Relaxed surfaces of Zr2SiAs3 (P-4m2)

Miller indices refer to the conventional cell with roughly a = 3.7 Å, c = 8.0 Å. A slab's termination, or an adsorbate's site, needn't be the most stable one. Unless it was free, the lattice is the bulk crystal's, which may come from another functional.

A (001) slab (6 As, 2 Si and 4 Zr atoms), relaxed in RPBE:
12
Lattice="3.7004 0 0 0 3.7004 0 0 0 29.7693" pbc="T T F"
As 0 1.85 7.566
Zr 1.85 0 8.516
Si 0 0 10.718
As 1.85 1.85 10.727
Zr 0 1.85 12.908
As 1.85 0 13.926
As 0 1.85 15.843
Zr 1.85 0 16.861
As 1.85 1.85 19.043
Si 0 0 19.051
Zr 0 1.85 21.253
As 1.85 0 22.204

A (001) slab with H added as an adsorbate (24 As, 1 H, 8 Si and 16 Zr atoms), relaxed in RPBE with the first 24 atoms held:
49
Lattice="7.4009 0 0 0 7.4009 0 0 0 29.7693" pbc="T T F"
As 0 1.85 6.316
As 3.7 1.85 6.316
As 0 5.551 6.316
As 3.7 5.551 6.316
Zr 1.85 0 7.266
Zr 5.551 0 7.266
Zr 1.85 3.7 7.266
Zr 5.551 3.7 7.266
Si 0 0 9.468
Si 3.7 0 9.468
As 1.85 1.85 9.477
As 5.551 1.85 9.477
Si 0 3.7 9.468
Si 3.7 3.7 9.468
As 1.85 5.551 9.477
As 5.551 5.551 9.477
Zr 0 1.85 11.658
Zr 3.7 1.85 11.658
Zr 0 5.551 11.658
Zr 3.7 5.551 11.658
As 1.85 0 12.676
As 5.551 0 12.676
As 1.85 3.7 12.676
As 5.551 3.7 12.676
As 0 1.852 14.577
As 3.7 1.852 14.577
As 0 5.549 14.577
As 3.7 5.549 14.577
Zr 1.85 0 15.598
Zr 5.551 0 15.603
Zr 1.85 3.7 15.609
Zr 5.551 3.7 15.603
Si 3.703 0 17.794
Si 7.398 0 17.794
As 1.85 1.843 17.792
As 5.551 1.851 17.785
Si 0.002 3.7 17.795
Si 3.698 3.7 17.795
As 1.85 5.558 17.792
As 5.551 5.55 17.785
Zr 3.731 1.878 19.991
Zr 7.37 1.878 19.991
Zr 3.731 5.523 19.991
Zr 7.37 5.523 19.991
As 5.551 0 20.949
As 1.85 0 20.992
As 1.85 3.7 20.954
As 5.551 3.7 21.011
H 1.85 0 22.518

A (001) slab with OH added as an adsorbate (24 As, 1 H, 1 O, 8 Si and 16 Zr atoms), relaxed in RPBE with the first 24 atoms held:
50
Lattice="7.4009 0 0 0 7.4009 0 0 0 29.7693" pbc="T T F"
As 0 1.85 6.316
As 3.7 1.85 6.316
As 0 5.551 6.316
As 3.7 5.551 6.316
Zr 1.85 0 7.266
Zr 5.551 0 7.266
Zr 1.85 3.7 7.266
Zr 5.551 3.7 7.266
Si 0 0 9.468
Si 3.7 0 9.468
As 1.85 1.85 9.477
As 5.551 1.85 9.477
Si 0 3.7 9.468
Si 3.7 3.7 9.468
As 1.85 5.551 9.477
As 5.551 5.551 9.477
Zr 0 1.85 11.658
Zr 3.7 1.85 11.658
Zr 0 5.551 11.658
Zr 3.7 5.551 11.658
As 1.85 0 12.676
As 5.551 0 12.676
As 1.85 3.7 12.676
As 5.551 3.7 12.676
As 0.004 1.852 14.576
As 3.696 1.852 14.576
As 0.003 5.556 14.577
As 3.698 5.556 14.577
Zr 1.85 3.711 15.6
Zr 5.551 3.707 15.588
Zr 1.85 7.396 15.609
Zr 5.551 7.396 15.606
As 1.85 1.87 17.747
As 5.551 1.855 17.76
Si 0 3.695 17.79
Si 3.7 3.695 17.79
As 5.551 5.549 17.78
Si 0.004 7.373 17.805
Si 3.697 7.373 17.805
As 1.85 5.554 17.866
Zr 3.729 1.878 19.949
Zr 7.373 1.878 19.949
Zr 3.77 5.459 20.058
Zr 7.331 5.459 20.058
O 1.85 0.854 20.63
As 5.551 0.012 20.945
As 5.551 3.648 21.027
As 1.85 3.562 21.218
H 1.85 0.594 21.569
As 1.85 5.708 22.122

A (001) slab with OH added as an adsorbate (24 As, 1 H, 1 O, 8 Si and 16 Zr atoms), relaxed in RPBE with the first 24 atoms held:
50
Lattice="7.4009 0 0 0 7.4009 0 0 0 29.7693" pbc="T T F"
As 0 1.85 6.316
As 3.7 1.85 6.316
As 0 5.551 6.316
As 3.7 5.551 6.316
Zr 1.85 0 7.266
Zr 5.551 0 7.266
Zr 1.85 3.7 7.266
Zr 5.551 3.7 7.266
Si 0 0 9.468
Si 3.7 0 9.468
As 1.85 1.85 9.477
As 5.551 1.85 9.477
Si 0 3.7 9.468
Si 3.7 3.7 9.468
As 1.85 5.551 9.477
As 5.551 5.551 9.477
Zr 0 1.85 11.658
Zr 3.7 1.85 11.658
Zr 0 5.551 11.658
Zr 3.7 5.551 11.658
As 1.85 0 12.676
As 5.551 0 12.676
As 1.85 3.7 12.676
As 5.551 3.7 12.676
As 0 1.851 14.578
As 3.701 1.851 14.578
As 0 5.55 14.578
As 3.702 5.55 14.578
Zr 1.851 3.7 15.605
Zr 5.551 3.7 15.603
Zr 1.851 7.399 15.6
Zr 5.551 7.4 15.603
As 1.851 1.844 17.79
As 5.551 1.85 17.784
Si 0.003 3.7 17.792
Si 3.699 3.7 17.792
As 1.851 5.555 17.796
As 5.551 5.55 17.787
Si 0 7.399 17.794
Si 3.701 7.399 17.794
Zr 3.732 1.882 19.986
Zr 7.37 1.883 19.986
Zr 3.732 5.513 19.995
Zr 7.37 5.514 19.996
As 1.851 0.002 20.928
As 5.551 0 20.938
As 1.851 3.694 20.978
As 5.551 3.697 21.036
O 1.851 7.306 22.783
H 1.863 0.817 23.126
